Relaxed structures: P-6m2 WN(10-10) on I41/amd Mo2N(001)

9 cells of WN(10-10) on 4 of Mo2N(001), with [1-210] along [100]; the film is strained by −0.3% and −1.8% in the plane and +1.2% along its normal. The learned potential PET-MAD placed the film on the substrate, for up to three pairs of terminations. DFT then relaxed up to 6 Å on each side of the interface, with the rest of the substrate held and the rest of the film rigid, and the same atoms of each slab alone.

The interface (48 Mo, 69 N and 45 W atoms), relaxed in r2SCAN+rVV10:
162
Lattice="8.5105 0 0 0 8.5105 0 0 0 35.84" pbc="T T F"
N 4.229 2.052 6.535
N 8.484 2.052 6.535
N 4.229 6.308 6.535
N 8.484 6.308 6.535
Mo 2.103 2.256 6.83
Mo 6.358 2.256 6.83
Mo 2.103 6.511 6.83
Mo 6.358 6.511 6.83
Mo 4.241 4.224 6.877
Mo 8.496 4.224 6.877
Mo 4.241 8.479 6.877
Mo 8.496 8.479 6.877
Mo 2.103 0.007 8.587
Mo 6.359 0.007 8.587
Mo 2.103 4.263 8.587
Mo 6.359 4.263 8.587
Mo 4.226 2.08 8.704
Mo 8.481 2.08 8.704
Mo 4.226 6.335 8.704
Mo 8.481 6.335 8.704
N 2.089 2.107 8.827
N 6.345 2.107 8.827
N 2.089 6.362 8.827
N 6.345 6.362 8.827
Mo 4.221 0.022 10.631
Mo 8.477 0.022 10.631
Mo 4.221 4.277 10.631
Mo 8.477 4.277 10.631
N 2.078 0.001 10.713
N 6.333 0.001 10.713
N 2.078 4.256 10.713
N 6.333 4.256 10.713
Mo 2.145 2.131 10.897
Mo 6.4 2.131 10.897
Mo 2.145 6.386 10.897
Mo 6.4 6.386 10.897
Mo 0 2.126 12.577
Mo 4.257 2.128 12.568
Mo 0.004 6.381 12.578
Mo 4.252 6.38 12.568
N 0.022 4.253 12.724
N 4.271 4.254 12.735
N 0.01 8.508 12.74
N 4.278 8.509 12.736
Mo 2.151 4.253 12.77
Mo 6.404 4.252 12.83
Mo 2.147 8.506 12.813
Mo 6.405 8.508 12.769
Mo 2.141 2.098 14.539
Mo 6.391 2.122 14.529
Mo 2.142 6.414 14.537
Mo 6.392 6.389 14.527
N 4.263 2.119 14.637
N 4.263 6.395 14.637
N 0.017 2.108 14.651
N 0.017 6.407 14.652
Mo 0.139 0.002 14.892
Mo 4.186 0.002 14.882
Mo 4.338 4.259 14.874
Mo 8.5 4.257 14.861
N 2.159 2.16 16.532
Mo 6.418 4.258 16.462
N 2.157 6.36 16.531
Mo 2.158 0.003 16.56
N 6.417 2.137 16.557
N 6.417 6.384 16.556
Mo 0.013 2.217 16.772
Mo 4.323 2.211 16.767
Mo 0.012 6.296 16.773
Mo 4.324 6.303 16.766
Mo 6.42 0.006 17.038
Mo 2.158 4.259 17.019
N 2.164 0.003 18.658
N 5.064 0.001 18.731
N 7.773 0.001 18.73
N 4.967 2.788 18.695
N 7.867 2.787 18.694
N 4.968 5.726 18.694
N 7.867 5.727 18.695
N 2.164 2.963 18.828
N 2.164 5.551 18.828
W 6.417 4.257 19.379
W 0.753 1.427 19.48
W 3.572 1.427 19.476
W 6.418 1.398 19.542
W 0.703 4.257 19.507
W 3.623 4.257 19.509
W 0.753 7.087 19.48
W 3.572 7.088 19.475
W 6.418 7.116 19.542
N 6.418 2.822 21.149
N 6.418 5.694 21.15
N 0.766 0.003 21.152
N 3.561 0.003 21.151
N 6.418 0 21.191
N 0.731 2.864 21.152
N 3.594 2.863 21.152
N 0.73 5.649 21.151
N 3.595 5.651 21.151
W 2.163 1.437 21.945
W 4.987 1.423 21.945
W 7.848 1.422 21.945
W 2.162 7.078 21.943
W 4.986 7.091 21.947
W 7.851 7.091 21.945
W 2.164 4.258 21.976
W 5.039 4.257 21.97
W 7.796 4.257 21.971
N 2.163 0.005 23.619
N 5 0.005 23.619
N 7.836 0.005 23.619
N 2.163 2.842 23.619
N 5 2.842 23.619
N 7.836 2.842 23.619
N 2.163 5.679 23.619
N 5 5.679 23.619
N 7.836 5.679 23.619
W 0.746 1.425 24.453
W 3.582 1.425 24.453
W 6.419 1.425 24.453
W 0.746 4.262 24.453
W 3.582 4.262 24.453
W 6.419 4.262 24.453
W 0.746 7.099 24.453
W 3.582 7.099 24.453
W 6.419 7.099 24.453
N 0.746 0.01 26.1
N 3.582 0.01 26.1
N 6.419 0.01 26.1
N 0.746 2.847 26.1
N 3.582 2.847 26.1
N 6.419 2.847 26.1
N 0.746 5.683 26.1
N 3.582 5.683 26.1
N 6.419 5.683 26.1
W 2.163 1.432 26.953
W 5 1.432 26.953
W 7.837 1.432 26.953
W 2.163 4.269 26.953
W 5 4.269 26.953
W 7.837 4.269 26.953
W 2.163 7.106 26.953
W 5 7.106 26.953
W 7.837 7.106 26.953
N 2.163 0.01 28.613
N 5 0.01 28.613
N 7.837 0.01 28.613
N 2.163 2.847 28.613
N 5 2.847 28.613
N 7.837 2.847 28.613
N 2.163 5.684 28.613
N 5 5.684 28.613
N 7.837 5.684 28.613
W 0.744 1.426 29.344
W 3.581 1.426 29.344
W 6.418 1.426 29.344
W 0.744 4.263 29.344
W 3.581 4.263 29.344
W 6.418 4.263 29.344
W 0.744 7.1 29.344
W 3.581 7.1 29.344
W 6.418 7.1 29.344

The strained slab of P-6m2 WN(10-10) alone (45 N and 45 W atoms), relaxed in r2SCAN+rVV10:
90
Lattice="8.5105 0 0 0 8.5105 0 0 0 24" pbc="T T F"
N 2.279 0.061 6.694
N 5.116 0.061 6.694
N 7.953 0.061 6.694
N 2.279 2.898 6.694
N 5.116 2.898 6.694
N 7.953 2.898 6.694
N 2.279 5.734 6.694
N 5.116 5.734 6.694
N 7.953 5.734 6.694
W 0.86 1.479 7.407
W 3.697 1.479 7.407
W 6.534 1.479 7.407
W 0.86 4.316 7.407
W 3.697 4.316 7.407
W 6.534 4.316 7.407
W 0.86 7.153 7.407
W 3.697 7.153 7.407
W 6.534 7.153 7.407
N 0.859 0.061 9.084
N 3.696 0.061 9.084
N 6.533 0.061 9.084
N 0.859 2.898 9.084
N 3.696 2.898 9.084
N 6.533 2.898 9.084
N 0.859 5.735 9.084
N 3.696 5.735 9.084
N 6.533 5.735 9.084
W 2.278 1.479 9.876
W 5.115 1.479 9.876
W 7.952 1.479 9.876
W 2.278 4.316 9.876
W 5.115 4.316 9.876
W 7.952 4.316 9.876
W 2.278 7.153 9.876
W 5.115 7.153 9.876
W 7.952 7.153 9.876
N 2.277 0.062 11.541
N 5.114 0.062 11.541
N 7.951 0.062 11.541
N 2.277 2.899 11.541
N 5.114 2.899 11.541
N 7.951 2.899 11.541
N 2.277 5.736 11.541
N 5.114 5.736 11.541
N 7.951 5.736 11.541
W 0.86 1.482 12.376
W 3.697 1.482 12.376
W 6.534 1.482 12.376
W 0.86 4.319 12.376
W 3.697 4.319 12.376
W 6.534 4.319 12.376
W 0.86 7.156 12.376
W 3.697 7.156 12.376
W 6.534 7.156 12.376
N 0.86 0.067 14.022
N 3.697 0.067 14.022
N 6.534 0.067 14.022
N 0.86 2.904 14.022
N 3.697 2.904 14.022
N 6.534 2.904 14.022
N 0.86 5.74 14.022
N 3.697 5.74 14.022
N 6.534 5.74 14.022
W 2.278 1.489 14.875
W 5.115 1.489 14.875
W 7.952 1.489 14.875
W 2.278 4.326 14.875
W 5.115 4.326 14.875
W 7.952 4.326 14.875
W 2.278 7.163 14.875
W 5.115 7.163 14.875
W 7.952 7.163 14.875
N 2.278 0.067 16.536
N 5.115 0.067 16.536
N 7.952 0.067 16.536
N 2.278 2.904 16.536
N 5.115 2.904 16.536
N 7.952 2.904 16.536
N 2.278 5.741 16.536
N 5.115 5.741 16.536
N 7.952 5.741 16.536
W 0.859 1.483 17.266
W 3.696 1.483 17.266
W 6.532 1.483 17.266
W 0.859 4.32 17.266
W 3.696 4.32 17.266
W 6.532 4.32 17.266
W 0.859 7.157 17.266
W 3.696 7.157 17.266
W 6.532 7.157 17.266
